Relaxed structures: P-3m1 PtSe2(0001) on C2/m Zn2V2O7(021)

7 cells of PtSe2(0001) on 2 of Zn2V2O7(021), with [1-100] along [100]; the film is strained by +2.3% and −4.2% in the plane and +1.8% along its normal. The learned potential PET-MAD placed the film on the substrate, for up to three pairs of terminations. DFT then relaxed up to 6 Å on each side of the interface, with the rest of the substrate held and the rest of the film rigid, and the same atoms of each slab alone.

The interface (84 O, 21 Pt, 42 Se, 24 V and 24 Zn atoms), relaxed in r2SCAN+rVV10:
195
Lattice="6.4481 0 0 2.4052 12.8288 0 0 0 48" pbc="T T F"
O 3.028 5.713 6.579
O 7.455 12.128 6.579
O 1.679 0.934 8.025
O 0.895 4.731 7.974
O 6.106 7.348 8.025
O 5.322 11.146 7.974
V 2.855 5.232 8.064
V 7.282 11.647 8.064
O 2.959 3.383 8.341
O 7.385 9.797 8.341
Zn 1.151 2.752 8.389
Zn 5.578 9.166 8.389
O 4.648 5.158 8.623
O 2.627 11.573 8.623
V 6.18 5.83 8.726
V 4.158 12.244 8.726
Zn 4.196 2.13 8.939
Zn 2.174 8.544 8.939
O 4.431 0.213 9.091
O 2.41 6.627 9.091
O 6.05 2.641 9.544
O 4.029 9.055 9.544
O 6.494 5.936 10.425
O 4.473 12.35 10.425
O 3.971 2.116 10.999
O 1.95 8.53 10.999
Zn 3.96 0.007 11.105
Zn 1.939 6.421 11.105
V 6.175 2.527 11.29
V 4.154 8.942 11.29
O 1.443 2.941 11.468
O 3.246 4.928 11.485
O 5.87 9.356 11.468
O 7.673 11.343 11.485
O 6.143 0.972 11.861
V 3.08 3.301 11.937
O 4.121 7.386 11.861
V 7.507 9.715 11.937
Zn 5.299 5.775 12.003
Zn 3.278 12.19 12.003
O 5.492 3.747 12.329
O 3.47 10.161 12.329
O 2.841 0.041 12.792
O 7.267 6.456 12.792
O 3.224 3.057 13.605
O 7.65 9.471 13.605
O 5.095 5.757 14.078
O 3.073 12.172 14.078
Zn 5.245 3.712 14.388
Zn 3.224 10.127 14.388
V 7.392 6.202 14.469
V 5.371 12.617 14.469
O 6.448 2.147 14.641
O 4.426 8.562 14.641
O 4.644 0.153 14.789
O 2.623 6.567 14.789
O 7.267 4.573 14.937
O 5.246 10.987 14.937
V 6.323 0.518 15.11
V 4.301 6.932 15.11
Zn 2.022 3.008 15.19
Zn 6.448 9.422 15.19
O 2.172 0.963 15.5
O 6.599 7.377 15.5
O 4.043 3.663 15.973
O 2.022 10.078 15.973
O 6.448 0.264 16.786
O 4.426 6.679 16.786
O 1.871 2.965 17.258
O 6.297 9.379 17.258
Zn 2.022 0.92 17.568
V 4.168 3.409 17.649
Zn 6.448 7.334 17.568
V 2.147 9.824 17.649
O 1.202 5.769 17.822
O 5.629 12.183 17.822
O 5.847 3.775 17.969
O 3.825 10.189 17.969
O 4.043 1.78 18.117
O 2.022 8.194 18.117
V 1.077 4.14 18.29
V 5.504 10.554 18.29
Zn 5.245 0.215 18.37
Zn 3.224 6.63 18.37
O 3.375 4.585 18.681
O 7.802 10.999 18.681
O 0.819 0.87 19.153
O 5.246 7.285 19.153
O 1.202 3.886 19.966
O 5.629 10.3 19.966
O 4.973 0.156 20.435
O 2.976 6.6 20.447
Zn 3.205 4.568 20.744
V 0.977 0.621 20.822
V 5.385 7.048 20.826
Zn 7.574 10.967 20.754
O 4.374 2.952 20.863
O 2.321 9.379 20.929
O 2.596 1.011 21.294
O 5.221 5.415 21.277
O 7.019 7.403 21.303
O 3.211 11.822 21.283
V 4.326 1.403 21.464
V 2.289 7.814 21.497
Zn 6.53 3.898 21.582
Zn 4.473 10.301 21.626
O 6.496 1.787 21.741
O 4.49 8.22 21.784
O 2.035 4.343 22.326
O 6.36 10.784 22.338
O 4.422 1.317 23.226
O 2.411 7.706 23.251
O 6.097 3.743 23.555
O 4.024 10.138 23.686
Zn 6.267 1.81 23.794
Zn 4.267 8.194 23.85
V 2.323 4.501 24.015
V 6.683 10.941 24.022
O 8.214 11.649 24.034
O 3.853 5.195 24.116
O 1.075 0.569 24.381
Zn 2.9 1.187 24.421
O 5.52 6.968 24.505
Zn 7.334 7.614 24.464
V 5.657 5.092 24.609
V 3.534 11.558 24.627
O 1.146 5.612 24.731
O 2.378 3.006 24.778
O 6.798 9.444 24.771
O 5.519 12.035 24.785
O 5.548 4.453 26.05
O 3.268 11.129 26.13
Se 1.618 0.403 28.015
Se 4.683 2.202 28.024
Se 4.262 9.456 28.049
Se 7.33 11.35 27.99
Se 1.354 4.041 28.08
Se 4.415 5.891 28.128
Se 7.551 7.662 28.058
Pt 5.899 0.402 29.322
Pt 2.09 9.566 29.339
Pt 5.203 11.397 29.323
Pt 2.555 2.241 29.387
Pt 5.649 4.071 29.39
Pt 2.303 5.905 29.441
Pt 5.418 7.734 29.438
Se 3.767 0.43 30.644
Se 3.057 11.447 30.631
Se 6.852 2.262 30.669
Se 3.516 4.112 30.722
Se 6.603 5.919 30.749
Se 3.272 7.808 30.716
Se 6.411 9.646 30.669
Se 1.63 0.584 33.409
Se 4.737 2.417 33.409
Se 1.396 4.25 33.409
Se 4.503 6.082 33.409
Se 7.61 7.915 33.409
Se 4.269 9.748 33.409
Se 7.376 11.58 33.409
Pt 5.934 0.624 34.737
Pt 2.593 2.457 34.737
Pt 5.7 4.29 34.737
Pt 2.359 6.122 34.737
Pt 5.466 7.955 34.737
Pt 2.125 9.788 34.737
Pt 5.232 11.62 34.737
Se 3.791 0.663 36.065
Se 6.898 2.496 36.065
Se 3.557 4.329 36.065
Se 6.664 6.161 36.065
Se 3.323 7.994 36.065
Se 6.43 9.827 36.065
Se 3.089 11.659 36.065
Se 1.659 0.767 38.797
Se 4.766 2.6 38.797
Se 1.425 4.433 38.797
Se 4.532 6.265 38.797
Se 7.639 8.098 38.797
Se 4.298 9.931 38.797
Se 7.405 11.763 38.797
Pt 5.964 0.813 40.108
Pt 2.623 2.646 40.108
Pt 5.73 4.479 40.108
Pt 2.389 6.311 40.108
Pt 5.496 8.144 40.108
Pt 2.155 9.977 40.108
Pt 5.262 11.809 40.108
Se 3.821 0.857 41.443
Se 6.928 2.69 41.443
Se 3.587 4.522 41.443
Se 6.694 6.355 41.443
Se 3.353 8.188 41.443
Se 6.46 10.02 41.443
Se 3.119 11.853 41.443

The strained slab of P-3m1 PtSe2(0001) alone (21 Pt and 42 Se atoms), relaxed in r2SCAN+rVV10:
63
Lattice="6.4481 0 0 2.4052 12.8288 0 0 0 26.88" pbc="T T F"
Se 1.59 0.354 6.74
Se 4.697 2.187 6.743
Se 1.355 4.021 6.742
Se 4.462 5.853 6.743
Se 7.57 7.686 6.74
Se 4.229 9.518 6.741
Se 7.336 11.351 6.742
Pt 5.898 0.399 8.072
Pt 2.555 2.232 8.072
Pt 5.662 4.065 8.073
Pt 2.32 5.898 8.074
Pt 5.429 7.73 8.071
Pt 2.087 9.563 8.072
Pt 5.195 11.396 8.072
Se 3.755 0.446 9.383
Se 6.861 2.278 9.383
Se 3.519 4.11 9.383
Se 6.626 5.944 9.384
Se 3.286 7.776 9.382
Se 6.392 9.609 9.383
Se 3.052 11.441 9.383
Se 1.615 0.568 12.106
Se 4.722 2.401 12.106
Se 1.381 4.233 12.106
Se 4.488 6.066 12.106
Se 7.595 7.899 12.106
Se 4.254 9.731 12.106
Se 7.361 11.564 12.106
Pt 5.919 0.608 13.434
Pt 2.578 2.441 13.434
Pt 5.685 4.273 13.434
Pt 2.344 6.106 13.434
Pt 5.451 7.939 13.434
Pt 2.11 9.771 13.434
Pt 5.217 11.604 13.434
Se 3.776 0.647 14.762
Se 6.883 2.48 14.762
Se 3.542 4.312 14.762
Se 6.649 6.145 14.762
Se 3.308 7.978 14.762
Se 6.415 9.81 14.762
Se 3.074 11.643 14.762
Se 1.644 0.751 17.494
Se 4.751 2.584 17.494
Se 1.41 4.416 17.494
Se 4.517 6.249 17.494
Se 7.624 8.082 17.494
Se 4.283 9.914 17.494
Se 7.39 11.747 17.494
Pt 5.949 0.797 18.805
Pt 2.608 2.63 18.805
Pt 5.715 4.462 18.805
Pt 2.374 6.295 18.805
Pt 5.481 8.128 18.805
Pt 2.14 9.96 18.805
Pt 5.247 11.793 18.805
Se 3.806 0.841 20.14
Se 6.913 2.673 20.14
Se 3.572 4.506 20.14
Se 6.679 6.338 20.14
Se 3.338 8.171 20.14
Se 6.445 10.004 20.14
Se 3.104 11.837 20.14
